Relaxed structures: In0.3125Ga0.6875As0.75Sb0.25/InAs on GaSb(001)

Each layer is strained to the substrate's lattice, and an alloy is one quasirandom cell.

Bulk In0.3125Ga0.6875As0.75Sb0.25, strained in its (001) plane (12 As, 11 Ga, 5 In and 4 Sb atoms), relaxed in r2SCAN+rVV10:
32
Lattice="8.6394 0 0 0 8.6394 0 0 0 11.3923" pbc="T T T"
Ga 0.072 4.336 0.556
Ga 4.253 4.318 0.554
Ga 4.323 8.638 0.654
In 8.617 8.622 0.695
As 2.174 4.299 1.937
As 2.281 0.012 1.999
Sb 6.467 4.392 2.042
As 6.337 8.561 2.081
In 2.212 2.138 3.53
In 2.287 6.483 3.454
Ga 6.335 6.588 3.54
In 6.437 2.051 3.615
Sb 8.561 6.614 4.946
As 0.023 1.991 5.028
As 4.387 6.517 5.074
As 4.305 2.138 5.157
In 8.627 4.231 6.373
Ga 4.339 4.341 6.354
Ga 4.321 0.002 6.524
Ga 0.005 0.057 6.57
As 2.169 0.011 7.895
As 6.477 0.021 7.917
Sb 2.262 4.329 7.934
Sb 6.382 4.31 7.961
Ga 2.205 2.06 9.329
Ga 2.188 6.599 9.308
Ga 6.455 6.579 9.325
Ga 6.443 2.068 9.356
As 0.007 2.204 10.614
As 0.017 6.439 10.585
As 4.321 2.101 10.699
As 4.305 6.539 10.674

A superlattice of the two layers (42 As, 15 Ga, 33 In and 6 Sb atoms), relaxed in r2SCAN:
96
Lattice="8.6394 0 0 0 8.6394 0 0 0 35.2863" pbc="T T T"
Ga 4.248 4.305 0.632
Ga 4.321 8.636 0.627
Ga 0.071 4.329 0.658
In 8.614 8.609 0.691
As 2.285 0.008 1.991
As 2.177 4.292 2.01
Sb 6.459 4.389 2.109
As 6.33 8.559 2.074
In 2.289 6.496 3.478
In 6.429 2.035 3.637
In 2.212 2.118 3.555
Ga 6.326 6.601 3.561
As 0.018 1.983 5.042
Sb 8.557 6.623 4.956
As 4.386 6.524 5.095
As 4.302 2.127 5.177
In 8.626 4.232 6.376
Ga 4.337 4.337 6.366
Ga 4.32 0.001 6.536
Ga 0.003 0.057 6.582
As 2.168 0.012 7.892
As 6.474 0.021 7.916
Sb 2.26 4.332 7.943
Sb 6.381 4.311 7.969
Ga 2.203 2.053 9.324
Ga 2.188 6.611 9.309
Ga 6.451 6.589 9.325
Ga 6.437 2.061 9.352
As 0.004 2.194 10.598
As 0.015 6.451 10.572
As 4.316 2.088 10.695
As 4.304 6.555 10.675
Ga 0.07 4.336 11.9
Ga 4.25 4.317 11.906
Ga 4.32 0.003 12.08
In 8.62 8.625 12.089
As 2.169 4.305 13.262
As 2.264 0.019 13.428
Sb 6.467 4.394 13.364
As 6.357 8.575 13.503
In 2.264 6.444 14.823
In 2.181 2.198 14.9
Ga 6.355 6.55 14.898
In 6.46 2.109 14.996
Sb 8.556 6.498 16.339
As 0.026 2.158 16.438
As 4.393 6.471 16.383
As 4.295 2.18 16.474
In 4.317 8.627 17.934
In 0.016 0.066 18.017
In 4.346 4.343 17.962
In 8.623 4.266 17.994
As 6.464 0.017 19.481
As 2.173 4.329 19.466
As 6.475 4.308 19.509
As 2.187 8.637 19.493
In 2.183 2.171 20.989
In 6.461 2.155 21.02
In 2.16 6.474 20.997
In 6.485 6.488 20.99
As 0.011 2.161 22.492
As 4.314 2.164 22.533
As 0.001 6.48 22.504
As 4.324 6.478 22.504
In 0.006 0.004 24.008
In 0.004 4.317 24.014
In 4.321 4.329 24.029
In 4.319 8.632 24.021
As 2.158 4.321 25.536
As 6.486 4.32 25.529
As 2.158 8.636 25.526
As 6.486 8.637 25.519
In 2.159 2.152 27.038
In 6.484 2.154 27.031
In 2.158 6.484 27.043
In 6.486 6.482 27.037
As 4.325 2.143 28.538
As 8.638 2.151 28.549
As 4.324 6.489 28.545
As 0 6.481 28.555
In 4.317 4.312 30.026
In 4.331 0 30.076
In 0.004 4.314 30.054
In 8.63 8.637 30.071
As 2.174 4.305 31.548
As 6.467 4.315 31.537
As 2.156 0.004 31.571
As 6.484 8.633 31.609
In 2.178 6.467 33.049
In 2.167 2.161 33.085
In 6.472 2.188 33.081
In 6.459 6.44 33.088
As 0.017 6.374 34.55
As 4.322 2.154 34.612
As 8.636 2.246 34.593
As 4.299 6.468 34.615
